Relaxed structures: Pm-3m CoAl(110) on Pm-3m SrTiO3(110)

2 cells of CoAl(110) on 1 of SrTiO3(110), with [1-10] along [001]; the film is strained by −2.0% and −2.0% in the plane and +0.9% along its normal. The learned potential PET-MAD placed the film on the substrate, for up to three pairs of terminations. DFT then relaxed up to 6 Å on each side of the interface, with the rest of the substrate held and the rest of the film rigid, and the same atoms of each slab alone.

The interface (12 Al, 12 Co, 21 O, 7 Sr and 7 Ti atoms), relaxed in r2SCAN+rVV10:
59
Lattice="3.902 0 0 0 5.5182 0 0 0 44.8" pbc="T T F"
O 1.954 4.438 7.211
O 0.002 2.602 8.117
Ti 1.952 3.034 8.24
Sr 0.001 0.075 8.293
O 1.952 1.203 9.53
O 1.95 3.964 9.79
Ti 1.953 0.065 11.017
O 0 5.502 11.025
Sr 0.001 2.793 11.063
O 1.951 1.38 12.41
O 1.951 4.139 12.41
Sr 0 0 13.789
O 0 2.759 13.789
Ti 1.951 2.759 13.789
O 1.951 1.38 15.169
O 1.951 4.139 15.169
O 0 0 16.548
Ti 1.951 0 16.548
Sr 0 2.759 16.548
O 1.951 1.38 17.928
O 1.951 4.139 17.928
Sr 0 0 19.308
O 0 2.759 19.308
Ti 1.951 2.759 19.308
O 1.945 4.176 20.686
O 1.949 1.433 20.78
Sr 0.014 2.751 22.048
Ti 1.952 5.515 22.041
O 3.896 5.514 22.087
O 1.954 4.04 23.428
O 1.927 1.221 23.649
Sr 3.89 5.448 24.68
O 3.887 2.68 24.763
Ti 2.007 2.771 24.794
O 1.751 4.19 26.206
Co 2.515 0.032 27.642
Al 0.496 1.471 27.642
Co 2.481 2.905 27.634
Al 0.522 4.215 27.634
Al 2.415 1.464 29.616
Co 0.464 0.082 29.656
Co 0.455 2.844 29.657
Al 2.411 4.223 29.668
Co 2.405 0.087 31.656
Al 0.454 1.463 31.661
Co 2.403 2.84 31.657
Al 0.454 4.222 31.669
Co 0.447 0.085 33.668
Al 2.398 1.464 33.681
Co 0.447 2.844 33.668
Al 2.398 4.223 33.681
Co 2.398 0.084 35.645
Co 2.398 2.843 35.645
Al 0.447 1.464 35.684
Al 0.447 4.223 35.684
Co 0.446 0.084 37.59
Co 0.446 2.843 37.59
Al 2.398 1.466 37.777
Al 2.398 4.225 37.777

The slab of Pm-3m SrTiO3(110) alone (21 O, 7 Sr and 7 Ti atoms), relaxed in r2SCAN+rVV10:
35
Lattice="3.902 0 0 0 5.5182 0 0 0 32" pbc="T T F"
O 1.954 4.438 6.673
O 0.002 2.602 7.578
Ti 1.952 3.034 7.701
Sr 0.001 0.075 7.755
O 1.952 1.203 8.991
O 1.95 3.964 9.251
Ti 1.953 0.065 10.478
Sr 0.001 2.793 10.525
O 0 5.502 10.486
O 1.951 1.38 11.871
O 1.951 4.139 11.871
Sr 0 0 13.251
O 0 2.759 13.251
Ti 1.951 2.759 13.251
O 1.951 1.38 14.63
O 1.951 4.139 14.63
O 0 0 16.01
Ti 1.951 0 16.01
Sr 0 2.759 16.01
O 1.951 1.38 17.39
O 1.951 4.139 17.39
Sr 0 0 18.769
O 0 2.759 18.769
Ti 1.951 2.759 18.769
O 1.951 4.152 20.09
O 1.951 1.397 20.209
Ti 1.949 0.032 21.543
Sr 3.901 2.755 21.487
O 0 5.467 21.534
O 1.951 3.908 22.73
O 1.951 1.143 23.054
Sr 3.901 0.024 24.275
Ti 1.951 2.975 24.285
O 0 2.563 24.398
O 1.951 4.375 25.321

The strained slab of Pm-3m CoAl(110) alone (12 Al and 12 Co atoms), relaxed in r2SCAN+rVV10:
24
Lattice="3.902 0 0 0 5.5182 0 0 0 24" pbc="T T F"
Al 0.327 1.72 6.825
Al 0.327 4.479 6.825
Co 2.278 0.341 7.054
Co 2.278 3.1 7.054
Co 0.327 0.341 8.988
Al 2.278 1.72 8.966
Co 0.327 3.1 8.988
Al 2.278 4.479 8.966
Co 2.278 0.341 10.992
Al 0.327 1.72 10.976
Co 2.278 3.1 10.992
Al 0.327 4.479 10.976
Co 0.328 0.341 12.992
Al 2.278 1.72 13.006
Co 0.328 3.1 12.992
Al 2.278 4.479 13.006
Co 2.279 0.34 14.969
Al 0.327 1.72 15.008
Co 2.279 3.099 14.969
Al 0.327 4.479 15.008
Co 0.327 0.34 16.914
Co 0.327 3.099 16.914
Al 2.278 1.722 17.101
Al 2.278 4.481 17.101
